Relaxed structures: P-1 Nb2Se9(001) on Immm K2PtS2(001)

2 cells of Nb2Se9(001) on 5 of K2PtS2(001), with [100] along [110]; the film is strained by −2.6% and −4.8% in the plane and +2.9% along its normal. The learned potential PET-MAD placed the film on the substrate, for up to three pairs of terminations. DFT then relaxed up to 6 Å on each side of the interface, with the rest of the substrate held and the rest of the film rigid, and the same atoms of each slab alone.

The interface (50 K, 24 Nb, 25 Pt, 50 S and 108 Se atoms), relaxed in r2SCAN+rVV10:
257
Lattice="3.6101 7.0572 0 -14.4405 7.0572 0 0 0 64.8" pbc="T T F"
K -5.413 3.534 6.575
K -1.803 3.534 6.575
K 1.807 3.534 6.575
K -9.024 10.591 6.575
K -5.413 10.591 6.575
S -0.004 1.531 8.099
S -10.835 5.529 8.102
S -7.224 5.529 8.102
S -3.614 5.529 8.102
S -0.004 5.529 8.102
Pt -12.639 7.059 8.094
Pt -9.029 7.059 8.094
Pt -5.419 7.059 8.094
Pt -1.809 7.059 8.094
Pt 1.801 7.059 8.094
S -10.834 8.588 8.099
S -7.224 8.588 8.099
S -3.614 8.588 8.099
S -0.004 8.588 8.099
S -10.835 12.586 8.102
K -5.421 3.529 9.987
K -1.811 3.529 9.987
K 1.799 3.529 9.987
K -9.031 10.586 9.987
K -5.421 10.586 9.987
K 0.001 0 10.983
K -10.829 7.057 10.983
K -7.219 7.057 10.983
K -3.609 7.057 10.983
K 0.001 7.057 10.983
S -1.805 1.993 12.803
Pt -7.22 3.529 12.803
Pt -3.61 3.529 12.803
Pt 0 3.529 12.803
S -9.025 5.064 12.803
S -5.415 5.064 12.803
S -1.805 5.064 12.803
S 1.805 5.064 12.803
S -12.636 9.05 12.803
S -9.025 9.05 12.803
S -5.415 9.05 12.803
S -1.805 9.05 12.803
Pt -10.83 10.586 12.803
Pt -7.22 10.586 12.803
S -9.025 12.121 12.803
K 0 0 14.594
K -10.83 7.057 14.594
K -7.22 7.057 14.594
K -3.61 7.057 14.594
K 0 7.057 14.594
K -5.415 3.529 15.665
K -1.805 3.529 15.665
K 1.805 3.529 15.665
K -9.025 10.586 15.665
K -5.415 10.586 15.665
S 0 1.536 17.456
S -10.83 5.522 17.456
S -7.22 5.522 17.456
S -3.61 5.522 17.456
S 0 5.522 17.456
Pt -12.636 7.057 17.456
Pt -9.025 7.057 17.456
Pt -5.415 7.057 17.456
Pt -1.805 7.057 17.456
Pt 1.805 7.057 17.456
S -10.83 8.593 17.456
S -7.22 8.593 17.456
S -3.61 8.593 17.456
S 0 8.593 17.456
S -10.83 12.579 17.456
K -5.415 3.529 19.247
K -1.805 3.529 19.247
K 1.805 3.529 19.247
K -9.025 10.586 19.247
K -5.415 10.586 19.247
K 0 0 20.319
K -10.83 7.057 20.319
K -7.22 7.057 20.319
K -3.61 7.057 20.319
K 0 7.057 20.319
S -1.805 1.993 22.11
Pt -7.22 3.529 22.11
Pt -3.61 3.529 22.11
Pt 0 3.529 22.11
S -9.025 5.064 22.11
S -5.415 5.064 22.11
S -1.805 5.064 22.11
S 1.805 5.064 22.11
S -12.636 9.05 22.11
S -9.025 9.05 22.11
S -5.415 9.05 22.11
S -1.805 9.05 22.11
Pt -10.83 10.586 22.11
Pt -7.22 10.586 22.11
S -9.025 12.121 22.11
K -3.616 7.103 23.817
K -0.007 0.007 23.897
K -10.822 7.043 23.925
K -7.218 7.034 23.927
K 0.001 7.08 23.856
K -1.783 3.506 24.936
K -5.426 3.519 25.047
K -9.03 10.556 25
K -5.428 10.583 25.006
K -12.628 10.565 25.11
S -3.586 5.58 26.489
S -0.012 5.588 26.605
Pt -1.81 7.103 26.638
Pt -5.417 7.041 26.718
Pt 1.8 7.074 26.739
S -3.646 8.588 26.721
S -10.855 12.611 26.711
S 0.015 1.509 26.822
S -10.839 5.484 26.798
S -7.206 5.506 26.815
Pt -12.638 7.016 26.767
Pt -9.02 7.002 26.815
S -10.821 8.517 26.81
S -7.238 8.529 26.809
S 0.016 8.605 26.775
K -1.735 3.636 28.448
K -9.282 10.708 28.627
K -5.491 10.511 28.728
K -5.415 2.746 29.184
K -12.679 8.64 29.585
Se -3.913 5.85 29.826
Se -1.651 6.519 29.902
Se -9.753 7.563 30.884
Se -7.757 8.856 30.933
Se -4.183 9.305 31.666
Se -10.936 11.59 31.652
Nb -3.143 7.162 31.834
Se -12.522 6.609 32.129
Nb -9.745 9.64 32.34
Se -4.872 3.795 32.497
Se -0.912 8.092 32.772
Se -5.359 6.172 32.927
Se -12.112 8.746 33.078
Se -7.889 10.851 33.755
Se -0.76 0.427 34.242
Nb -2.796 9.352 34.151
Se -3.413 6.631 34.294
Nb -9.895 12.468 34.349
Se -8.019 4.373 34.392
Se -9.664 9.752 34.861
Se -5.172 9.441 35.317
Se 2.129 5.605 35.399
Se -11.79 7.049 35.413
Se -4.5 3.301 35.608
Se 0.625 2.77 36.316
Se -6.561 6.334 36.318
Nb -14.143 7.155 36.636
Se -1.915 8.53 36.583
Nb -6.927 3.68 36.667
Se -8.863 12.27 36.788
Se -4.921 6.733 37.947
Se -12.142 10.262 37.947
Se -1.793 1.123 38.084
Se -9.013 4.652 38.084
Se -0.444 5.601 38.218
Se -7.664 9.13 38.218
Se -2.369 4.313 38.304
Se -9.589 7.842 38.304
Nb -0.136 3.07 38.916
Nb -7.356 6.599 38.916
Se -5.831 4.413 39.013
Se 2.98 6.315 38.982
Se -13.052 7.942 39.013
Se -4.24 9.844 38.982
Se -2.917 7.213 40.534
Se -10.137 10.741 40.534
Nb -1.384 5.035 40.635
Nb -8.605 8.563 40.635
Se -0.901 8.846 40.568
Se -8.121 12.374 40.568
Se -1.091 2.504 41.334
Se 0.84 3.779 41.253
Se -8.311 6.032 41.334
Se -6.38 7.308 41.253
Se 0.267 6.983 41.464
Se -6.953 10.511 41.464
Se -3.821 4.894 41.607
Se -11.041 8.423 41.607
Nb -1.836 7.964 42.888
Se -3.537 9.968 42.856
Nb -9.056 11.493 42.888
Se -10.757 13.496 42.856
Se -2.169 5.312 43.25
Se -9.389 8.841 43.25
Se -4.224 8.092 44.037
Se -11.444 11.62 44.037
Se -3.651 2.37 44.094
Se -10.871 5.898 44.094
Se -5.705 5.156 44.875
Se -12.925 8.685 44.875
Nb -2.428 9.56 45.234
Nb -9.648 13.088 45.234
Se -0.732 7.548 45.267
Se -7.952 11.077 45.267
Se -4.049 5.567 46.522
Se -11.27 9.095 46.522
Se 2.689 7.014 46.66
Se -4.531 10.543 46.66
Se 0.428 4.435 46.793
Se -6.792 7.964 46.793
Se -1.497 3.147 46.88
Se -8.717 6.676 46.88
Nb 0.736 1.904 47.491
Nb -6.484 5.432 47.491
Se -4.959 3.247 47.588
Se -12.179 6.776 47.588
Se -3.368 8.677 47.557
Se -10.588 12.206 47.557
Se -2.045 6.046 49.11
Se -0.029 7.679 49.144
Se -9.265 9.575 49.11
Se -7.249 11.208 49.144
Nb -0.512 3.868 49.21
Nb -7.733 7.397 49.21
Se -5.508 6.141 49.828
Se -12.728 9.67 49.828
Se -0.219 1.337 49.91
Se -7.439 4.866 49.91
Se 1.139 5.816 50.039
Se -6.081 9.345 50.039
Se -2.949 3.728 50.182
Se -10.169 7.256 50.182
Se -2.546 8.819 51.374
Se -9.766 12.347 51.374
Nb -0.967 6.801 51.469
Nb -8.187 10.33 51.469
Se -1.3 4.159 51.813
Se -8.521 7.688 51.813
Se -3.377 6.952 52.602
Se -10.597 10.481 52.602
Se 0.815 8.34 52.682
Se -6.405 11.869 52.682
Se -5.557 3.965 53.566
Se -12.777 7.494 53.566
Se 0.2 6.394 53.782
Nb -1.577 8.382 53.845
Se -7.02 9.922 53.782
Nb -8.797 11.91 53.845
Se -3.664 5.287 54.791
Se -10.885 8.816 54.791
Se -3.633 9.036 55.447
Se -10.854 12.564 55.447
Se -2.471 7.068 56.046
Se -9.691 10.597 56.046
Nb -5.273 3.739 56.11
Nb -12.493 7.268 56.11
Se -3.671 1.976 56.164
Se -10.892 5.505 56.164
Se -4.769 5.321 58.029
Se -11.989 8.849 58.029
Se -6.652 3.975 58.205
Se -13.872 7.504 58.205

The strained slab of P-1 Nb2Se9(001) alone (24 Nb and 108 Se atoms), relaxed in r2SCAN+rVV10:
132
Lattice="3.6101 7.0572 0 -14.4405 7.0572 0 0 0 43.2" pbc="T T F"
Se -0.963 6.46 7.561
Se -2.825 5.084 7.675
Se -4.008 8.671 9.359
Se -12.736 6.309 9.512
Nb -2.508 6.788 9.501
Se -5.402 3.466 9.57
Se -7.521 8.371 9.598
Se -11.196 11.427 9.607
Se -12.076 9.12 9.868
Se -0.575 8.552 10.193
Se -9.251 6.99 10.263
Se -7.879 11.539 10.33
Nb -9.663 9.549 10.406
Se -4.363 5.388 10.742
Nb -2.648 9.187 11.737
Se -0.731 0.436 11.759
Nb -9.891 12.493 11.85
Se -8.038 4.103 11.863
Se -2.299 6.548 12.028
Se -9.86 9.894 12.74
Se -11.773 7.157 12.871
Se -5.043 9.175 12.918
Se -4.499 3.589 12.996
Se 2.166 5.653 12.992
Se 0.646 2.793 13.823
Se -6.573 6.334 13.821
Nb -6.901 3.679 14.187
Nb -14.098 7.193 14.169
Se -1.644 8.764 14.214
Se -8.687 12.388 14.215
Se -4.902 6.732 15.456
Se -12.122 10.26 15.456
Se -1.774 1.122 15.594
Se -8.994 4.65 15.594
Se -0.425 5.6 15.728
Se -7.645 9.129 15.728
Se -2.35 4.312 15.814
Se -9.57 7.84 15.814
Nb -0.117 3.068 16.425
Nb -7.337 6.597 16.425
Se -5.812 4.412 16.522
Se 2.999 6.313 16.492
Se -13.032 7.94 16.522
Se -4.221 9.842 16.492
Se -2.898 7.211 18.044
Se -10.118 10.74 18.044
Nb -1.365 5.033 18.144
Nb -8.586 8.562 18.144
Se -0.882 8.844 18.078
Se -8.102 12.373 18.078
Se -1.072 2.502 18.844
Se 0.859 3.778 18.763
Se -8.292 6.031 18.844
Se -6.361 7.306 18.763
Se 0.286 6.981 18.973
Se -6.934 10.51 18.973
Se -3.801 4.893 19.117
Se -11.022 8.421 19.117
Nb -1.817 7.963 20.398
Se -3.518 9.966 20.366
Nb -9.037 11.491 20.398
Se -10.738 13.495 20.366
Se -2.15 5.311 20.76
Se -9.37 8.839 20.76
Se -4.205 8.09 21.547
Se -11.425 11.619 21.547
Se -3.632 2.368 21.604
Se -10.852 5.897 21.604
Se -5.686 5.155 22.385
Se -12.906 8.683 22.385
Nb -2.409 9.558 22.744
Nb -9.629 13.087 22.744
Se -0.713 7.547 22.776
Se -7.933 11.075 22.776
Se -4.03 5.565 24.032
Se -11.25 9.094 24.032
Se 2.708 7.013 24.169
Se -4.512 10.541 24.169
Se 0.447 4.434 24.303
Se -6.773 7.962 24.303
Se -1.478 3.145 24.389
Se -8.698 6.674 24.389
Nb 0.755 1.902 25.001
Nb -6.465 5.431 25.001
Se -4.94 3.245 25.098
Se -12.16 6.774 25.098
Se -3.349 8.676 25.067
Se -10.569 12.204 25.067
Se -2.026 6.045 26.62
Se -9.246 9.573 26.62
Nb -0.493 3.867 26.72
Nb -7.713 7.395 26.72
Se -0.01 7.678 26.653
Se -7.23 11.207 26.653
Se -5.489 6.14 27.338
Se -12.709 9.669 27.338
Se -0.2 1.336 27.42
Se -7.42 4.865 27.42
Se 1.158 5.815 27.549
Se -6.062 9.344 27.549
Se -2.929 3.726 27.692
Se -10.15 7.255 27.692
Se -2.526 8.817 28.884
Se -9.747 12.346 28.884
Nb -0.947 6.8 28.979
Nb -8.168 10.329 28.979
Se -1.281 4.158 29.322
Se -8.501 7.686 29.322
Se -3.358 6.95 30.112
Se -10.578 10.479 30.112
Se 0.834 8.339 30.192
Se -6.386 11.867 30.192
Se -5.537 3.964 31.076
Se -12.758 7.492 31.076
Se 0.219 6.392 31.292
Se -7.001 9.921 31.292
Nb -1.558 8.38 31.355
Nb -8.778 11.909 31.355
Se -3.645 5.286 32.301
Se -10.866 8.814 32.301
Se -3.614 9.034 32.957
Se -10.834 12.563 32.957
Nb -5.254 3.738 33.62
Se -2.452 7.067 33.556
Nb -12.474 7.266 33.62
Se -9.672 10.596 33.556
Se -3.652 1.975 33.674
Se -10.873 5.503 33.674
Se -4.749 5.319 35.538
Se -11.97 8.848 35.538
Se -6.632 3.974 35.715
Se -13.853 7.502 35.715
